Relaxed structures from a DFT study of an O vacancy near the interface of SiO2 on 4H-SiC(1-100)

They can include metastable forms and reference structures, such as a clean host or a free molecule. Learned potentials proposed many of the starting structures, and made any amorphous part.

A periodic cell (C160H8O137Si224, charge +2), relaxed in HSE06:
529
Lattice="12.3112 10.0772 0 -12.3112 10.0772 0 -0.1149 0.7693 25.09" pbc="T T T"
Si -4.686 5.164 0.188
Si 4.516 5.221 0.21
C -4.548 7.069 0.211
C 7.757 7.065 0.189
C -7.701 7.188 0.163
C 4.604 7.151 0.23
H -9.269 10.022 0.186
H 2.972 10.053 0.176
Si -4.683 15.233 0.213
Si 4.528 15.352 0.177
C 1.497 17.256 0.248
Si 1.465 5.268 0.338
C 1.47 7.167 0.268
Si 1.482 15.367 0.323
Si -1.568 5.14 0.368
C -1.575 7.033 0.383
Si -1.562 15.223 0.355
C -1.574 17.117 0.364
C 6.075 14.635 1.042
Si 3.024 2.766 1.137
C -3.162 4.537 1.139
Si -9.248 7.757 1.142
Si -6.145 7.766 1.065
Si 6.197 7.753 1.104
C 6.168 9.63 1.146
Si 6.092 12.749 1.124
Si 3.025 12.861 1.124
C -6.237 14.648 1.067
C -3.158 14.616 1.136
Si -0.016 2.641 1.177
Si -3.123 2.695 1.238
C -0.018 4.528 1.193
C 3.025 4.666 1.205
Si 2.993 7.735 1.208
Si -3.104 7.752 1.217
Si -0.056 7.754 1.222
Si 9.22 7.754 1.205
C -9.264 9.625 1.21
C -3.123 9.649 1.197
C -0.082 9.632 1.21
C 3.05 9.61 1.184
C 9.201 9.648 1.184
C -6.143 9.651 1.175
Si -0.02 12.725 1.171
Si -6.214 12.752 1.159
Si -3.127 12.767 1.243
C -0.013 14.611 1.178
C 3.036 14.749 1.188
Si -0.025 17.835 1.183
C -0.07 19.713 1.205
C 1.529 2.079 2.042
Si -7.717 10.271 2.037
Si 4.597 10.279 2.03
C -7.762 12.173 2.015
C 1.531 12.157 2.032
C 4.55 12.166 1.996
C -1.569 2.074 2.08
Si -10.806 10.262 2.057
Si -4.649 10.261 2.107
Si -1.597 10.261 2.116
Si 1.486 10.27 2.056
Si 7.676 10.263 2.095
Si 10.733 10.258 2.109
C -4.677 12.159 2.081
C -1.569 12.154 2.081
C 7.628 12.152 2.058
Si -6.201 5.206 2.874
Si -3.133 5.207 2.926
Si 6.111 5.204 2.898
C -6.161 7.107 2.856
C 6.149 7.105 2.873
Si -3.13 15.284 2.927
C -3.109 17.18 2.948
C -0.028 17.174 2.939
C 3.055 17.209 2.924
Si -0.033 5.192 2.967
Si 3.04 5.231 2.975
C -3.103 7.102 2.961
C -0.029 7.094 2.965
C 3.047 7.124 2.954
Si -0.029 15.275 2.954
Si 3.046 15.323 2.953
Si -1.571 2.698 3.843
Si 1.512 2.697 3.828
C -4.669 4.586 3.801
C -1.587 4.585 3.823
C 4.585 4.593 3.815
Si -7.706 7.744 3.789
Si -4.649 7.728 3.821
Si 4.606 7.747 3.805
Si 7.67 7.73 3.827
C -10.81 9.628 3.828
C -7.715 9.634 3.812
C 1.502 9.628 3.824
C 4.595 9.633 3.798
C 7.666 9.617 3.842
Si -7.741 12.776 3.81
Si -4.659 12.775 3.842
Si -1.57 12.777 3.844
Si 1.513 12.781 3.821
Si 4.571 12.783 3.799
Si 7.648 12.778 3.828
C -4.666 14.665 3.808
C -1.584 14.664 3.818
C 1.511 14.668 3.841
C 4.586 14.67 3.802
Si -1.562 17.804 3.839
Si 1.514 17.818 3.828
C 1.508 4.588 3.854
Si -1.57 7.727 3.856
Si 1.499 7.742 3.855
C -4.643 9.617 3.856
C -1.576 9.616 3.864
C 10.736 9.615 3.857
Si -0.03 0.178 4.728
C -0.032 2.075 4.712
Si -9.262 10.253 4.706
Si -6.187 10.257 4.717
Si -3.11 10.254 4.745
Si -0.034 10.26 4.731
Si 3.047 10.259 4.704
Si 6.125 10.261 4.71
Si 9.205 10.255 4.736
C -9.268 12.151 4.704
C -6.199 12.152 4.695
C -3.11 12.152 4.721
C -0.028 12.155 4.71
C 3.045 12.152 4.696
C 6.11 12.151 4.686
C 9.195 12.151 4.712
Si -4.655 5.22 5.588
Si -1.577 5.22 5.605
Si 1.503 5.22 5.63
Si 4.588 5.221 5.595
C -7.713 7.117 5.572
C -4.644 7.112 5.592
C -1.566 7.11 5.62
C 1.509 7.115 5.622
C 4.597 7.119 5.579
C 7.668 7.113 5.593
Si -4.651 15.298 5.595
Si -1.574 15.298 5.6
Si 1.505 15.299 5.618
Si 4.588 15.299 5.583
C -1.566 17.188 5.607
C 1.51 17.192 5.606
Si -0.038 2.702 6.487
C -3.11 4.59 6.48
C -0.046 4.592 6.5
C 3.051 4.592 6.498
Si -6.179 7.74 6.476
Si -3.107 7.739 6.497
Si -0.035 7.739 6.515
Si 3.057 7.739 6.492
Si 6.134 7.742 6.479
C -9.265 9.625 6.479
C -6.18 9.627 6.483
C -3.098 9.627 6.508
C -0.03 9.626 6.499
C 3.047 9.627 6.477
C 6.129 9.629 6.476
C 9.211 9.628 6.499
Si -9.27 12.777 6.476
Si -6.188 12.776 6.464
Si -3.102 12.778 6.496
Si -0.036 12.781 6.487
Si 3.041 12.779 6.472
Si 6.122 12.778 6.458
Si 9.205 12.779 6.491
C -6.191 14.665 6.466
C -3.106 14.668 6.481
C -0.044 14.669 6.495
C 3.052 14.669 6.491
C 6.118 14.664 6.461
Si -3.102 17.817 6.492
Si -0.031 17.815 6.502
Si 3.058 17.814 6.482
C -0.032 19.703 6.496
C -7.724 12.151 7.325
C 4.586 12.151 7.322
C 7.661 12.153 7.347
C -1.565 2.084 7.391
C 1.494 2.076 7.355
Si -10.805 10.258 7.374
Si -7.723 10.255 7.355
Si -4.641 10.26 7.374
Si -1.56 10.263 7.401
Si 1.506 10.26 7.378
Si 4.588 10.258 7.354
Si 7.671 10.262 7.368
Si 10.751 10.263 7.394
C -4.648 12.153 7.351
C -1.56 12.162 7.396
C 1.497 12.153 7.355
C -6.168 7.113 8.242
C 6.143 7.114 8.243
Si -6.189 15.299 8.235
Si 6.12 15.299 8.232
Si -3.104 5.226 8.262
Si -0.052 5.223 8.285
Si 3.053 5.22 8.285
C -3.101 7.118 8.269
C -0.038 7.116 8.293
C 3.061 7.115 8.272
Si -3.101 15.303 8.262
Si -0.05 15.3 8.281
Si 3.053 15.297 8.28
C -3.099 17.196 8.263
C -0.038 17.192 8.282
C 3.062 17.191 8.265
Si 1.486 2.695 9.124
C -4.657 4.593 9.09
C 1.489 4.586 9.147
Si -7.69 7.729 9.139
Si 4.621 7.73 9.143
Si 7.677 7.748 9.145
C -10.809 9.627 9.15
C -7.714 9.613 9.117
C -4.629 9.631 9.142
C 4.596 9.614 9.117
C 7.681 9.632 9.136
Si -7.718 12.78 9.077
Si -4.647 12.783 9.118
Si 1.487 12.772 9.126
Si 4.592 12.78 9.077
Si 7.662 12.784 9.116
C -4.654 14.67 9.09
C 1.488 14.662 9.145
Si 1.514 17.817 9.148
Si -1.56 2.712 9.181
C -1.585 4.603 9.207
C 4.609 4.592 9.163
Si -4.637 7.746 9.15
Si -1.582 7.746 9.187
Si 1.513 7.741 9.158
C -1.551 9.636 9.177
C 1.503 9.627 9.155
C 10.758 9.636 9.169
Si -1.557 12.788 9.186
C -1.583 14.68 9.208
C 4.607 14.668 9.162
Si -1.578 17.824 9.178
C -9.259 12.123 9.904
C -6.201 12.146 9.948
C 3.052 12.121 9.908
C 6.109 12.146 9.949
Si -9.25 10.226 10.002
Si 3.061 10.225 10.007
Si -6.182 10.263 9.986
Si -3.093 10.273 10.043
Si 6.13 10.265 9.984
Si 9.219 10.275 10.036
C -3.115 12.156 10.014
C 9.195 12.156 10.011
C -0.015 2.096 10.1
Si -0.018 10.268 10.089
C -0.012 12.173 10.107
Si -0.021 20.347 10.078
Si -4.663 5.234 10.836
Si -4.66 15.311 10.834
Si 1.483 5.235 10.914
C -7.645 7.112 10.924
C -4.63 7.133 10.931
C 1.52 7.125 10.934
C 4.666 7.113 10.928
C 7.683 7.134 10.925
Si 1.482 15.31 10.912
C 1.519 17.201 10.922
Si 4.65 5.22 10.974
Si -1.595 5.256 11.014
C -1.6 7.15 10.991
Si -1.592 15.333 11.014
Si 4.648 15.296 10.974
C -1.597 17.227 10.983
Si -9.274 12.778 11.6
Si 3.035 12.771 11.606
C 3.036 4.591 11.735
C 6.143 9.68 11.749
Si -6.242 12.753 11.699
Si 6.07 12.755 11.701
C 3.032 14.661 11.735
C -3.191 4.565 11.773
Si 3.113 7.695 11.776
Si -6.135 7.807 11.824
Si -0.031 7.759 11.81
Si 6.178 7.807 11.816
C -9.233 9.569 11.781
C 3.08 9.567 11.79
C -6.171 9.68 11.75
C -3.087 9.697 11.831
C 9.226 9.698 11.825
Si -3.101 12.765 11.784
Si 9.211 12.764 11.781
C -6.102 14.627 11.84
C -3.19 14.643 11.774
C 6.208 14.627 11.845
Si -0.027 17.841 11.798
Si 3.111 17.773 11.764
Si -0.011 2.752 11.916
C -0.045 4.647 11.918
Si -3.138 7.821 11.868
C -0.011 9.623 11.889
Si -0.009 12.827 11.925
C -0.045 14.725 11.925
Si -3.132 17.899 11.855
C -0.013 19.704 11.874
C 1.619 2.055 12.644
Si -7.717 10.281 12.637
Si 4.599 10.281 12.64
C -7.794 12.171 12.575
C -4.707 12.204 12.624
C 4.519 12.17 12.582
C 7.605 12.203 12.624
C -1.575 2.088 12.702
Si -10.734 10.227 12.675
Si 1.581 10.21 12.701
Si -4.661 10.338 12.657
Si 7.653 10.339 12.652
C 1.619 12.119 12.661
C -1.576 12.166 12.706
Si -1.546 10.294 12.784
Si 10.768 10.294 12.777
O -3.614 4.946 13.124
O -3.617 15.022 13.127
O 3.279 6.933 13.238
O 3.275 17.002 13.216
O -0.079 7.096 13.309
O -0.071 17.185 13.299
Si 2.989 5.337 13.439
O 6.389 7.508 13.445
Si 2.984 15.414 13.436
O -5.925 7.513 13.453
O -3.34 7.573 13.499
Si -5.157 14.524 13.497
Si 7.158 14.527 13.504
O -3.332 17.645 13.486
Si 0.083 5.501 13.603
Si 0.082 15.592 13.608
H -1.644 2.478 13.726
H -1.646 12.555 13.731
O 2.128 2.529 13.925
O 2.131 12.599 13.938
O -4.999 12.917 13.862
O 7.317 12.916 13.862
H -7.678 9.832 14.043
H 4.644 9.83 14.046
Si -8.543 12.86 14.108
Si 3.77 12.864 14.113
O 1.565 5.251 14.181
O -10.559 9.733 14.208
O -4.7 9.738 14.173
O 1.777 9.67 14.228
O 7.617 9.731 14.168
O 1.561 15.324 14.183
O 4.003 4.408 14.313
Si -4.653 8.113 14.32
Si 7.665 8.106 14.298
O 4.001 14.488 14.31
O -1.471 9.839 14.359
O 10.837 9.834 14.353
O -5.665 5.132 14.841
O -0.912 5.07 14.798
O -5.682 15.209 14.83
O -0.921 15.2 14.813
O -8.097 12.175 15.476
O 4.207 12.192 15.491
Si -10.505 9.028 15.654
Si 1.78 9.016 15.701
O 2.836 17.848 15.741
O 2.786 7.74 15.919
O 7.676 7.837 15.897
O -4.645 7.852 15.917
Si -1.117 9.459 15.893
Si -1.087 19.502 15.872
O 0.249 8.576 16
O 0.282 18.638 15.961
Si -0.956 4.704 16.368
Si -0.961 14.819 16.379
Si -6.188 15.25 16.352
Si 6.142 15.273 16.368
O -1.306 3.129 16.498
O -7.193 6.446 16.469
O 5.122 6.451 16.482
O -1.313 13.245 16.493
O -2.349 8.738 16.613
O -2.291 18.708 16.583
O -9.987 10.128 16.737
Si -8.29 7.556 16.837
O 2.32 10.144 16.753
O 11.485 10.715 16.791
O -0.796 10.762 16.772
Si 4.064 7.571 16.909
Si -8.093 12.929 16.904
Si 4.217 12.974 16.907
O -6.815 13.893 16.955
O 5.507 13.909 16.959
O 2.973 3.865 17.088
O 0.475 4.939 17.131
O -2.139 5.521 17.083
O -7.653 9.05 17.107
O 4.677 9.087 17.119
O 2.964 13.97 17.103
O 0.465 15.054 17.144
O -2.154 15.617 17.117
O -4.837 5.278 17.231
Si -3.804 8.401 17.223
Si 8.554 8.37 17.172
O -4.858 15.356 17.216
Si -0.608 2.046 17.471
Si -0.622 12.164 17.473
O 0.944 2.429 17.696
Si -8.69 10.174 17.717
Si 3.63 10.225 17.701
O 0.928 12.548 17.715
Si 1.549 3.925 17.819
Si 1.54 14.043 17.839
O 7.884 9.724 17.856
O -8.1 11.671 17.927
O 4.221 11.709 17.931
Si -3.477 5.594 17.983
O -4.537 9.679 17.957
Si -3.507 15.647 17.988
O 3.277 17.212 18.22
O -3.632 7.19 18.322
O -3.705 17.265 18.332
O 3.558 7.164 18.417
O -1.284 12.242 18.938
O -1.24 2.133 18.951
O -3.362 4.444 19.142
O -3.441 14.497 19.145
O -9.108 9.627 19.186
O 3.241 9.697 19.198
Si 8.168 10.342 19.341
O 1.834 4.332 19.359
O 1.812 14.432 19.381
Si -4.316 10.239 19.492
Si -8.97 8.05 19.556
O -2.747 9.834 19.65
O 9.669 9.829 19.588
Si 3.345 8.165 19.658
O 7.967 11.941 19.697
O -4.442 11.909 19.766
O -7.502 7.801 20.171
O 7.104 9.377 20.291
Si -3.769 13.36 20.283
Si 8.613 13.417 20.291
O -0.627 8.215 20.373
O -0.613 18.269 20.386
Si -1.006 2.193 20.548
O 2.064 7.737 20.483
O -5.318 9.359 20.466
Si -1.05 12.285 20.537
O 2.083 17.733 20.465
O 4.751 8.071 20.579
Si 6.316 8.084 20.688
Si -1.665 9.425 20.766
Si -1.618 19.487 20.77
Si 1.233 4.363 20.852
Si 1.207 14.44 20.875
O 0.22 3.118 21.025
O 0.434 5.778 21.005
O 0.179 13.202 21.021
O -2.382 2.846 21.092
Si 0.592 7.382 21.061
Si -6.204 8.104 21.073
O -0.809 10.771 21.071
O 11.525 10.76 21.105
O -2.432 12.931 21.087
O 0.406 15.845 21.066
Si 0.628 17.449 21.085
O -5.364 6.721 21.245
O 6.869 6.78 21.348
O -4.574 14.324 21.388
O 7.799 14.303 21.408
O 2.451 4.187 21.941
O 9.621 8.997 21.915
O -2.634 9 21.975
O 2.43 14.224 21.95
Si -4.506 5.684 22.16
Si -4.502 15.717 22.201
O -3.106 16.542 22.324
O -3.063 6.45 22.363
O -6.803 8.372 22.544
O 0.626 7.866 22.591
O 0.622 17.987 22.596
Si -2.929 7.907 23.091
O -9.366 8.961 23.125
Si -2.984 18.006 23.063
O 2.886 9.027 23.171
Si 2.735 4.514 23.5
Si 2.737 14.586 23.496
Si -7.832 8.934 23.627
O 5.171 10.29 23.597
O -4.99 5.476 23.707
Si 1.31 8.777 23.693
O -11.52 10.309 23.707
O 0.724 10.293 23.703
O -5.01 15.546 23.723
Si 1.423 18.872 23.663
O 4.085 5.438 23.768
O -7.359 10.503 23.764
O 7.706 10.961 23.85
O 4.087 15.491 23.76
O 1.455 5.426 23.921
O -4.296 8.245 23.937
O 7.905 8.218 23.873
O -1.839 10.949 23.914
O -4.677 10.979 23.879
O 10.524 10.951 23.904
O 1.453 15.493 23.917
H -1.621 5.501 24.046
Si 4.22 9.079 23.997
H -1.636 15.589 24.029
O -1.648 8.124 24.071
O -1.734 18.224 24.054
Si -0.301 1.041 24.585
O 2.862 3.274 24.573
Si -0.362 11.119 24.592
Si -6.149 11.194 24.576
Si 6.252 11.152 24.555
Si -3.261 11.283 24.626
Si 9.115 11.291 24.621
O 2.858 13.332 24.567
O 5.936 12.734 24.733
O -0.08 2.658 24.784
O -0.102 12.727 24.782
O -6.355 12.805 24.765
O -3.243 12.905 24.83
O 9.087 12.906 24.823
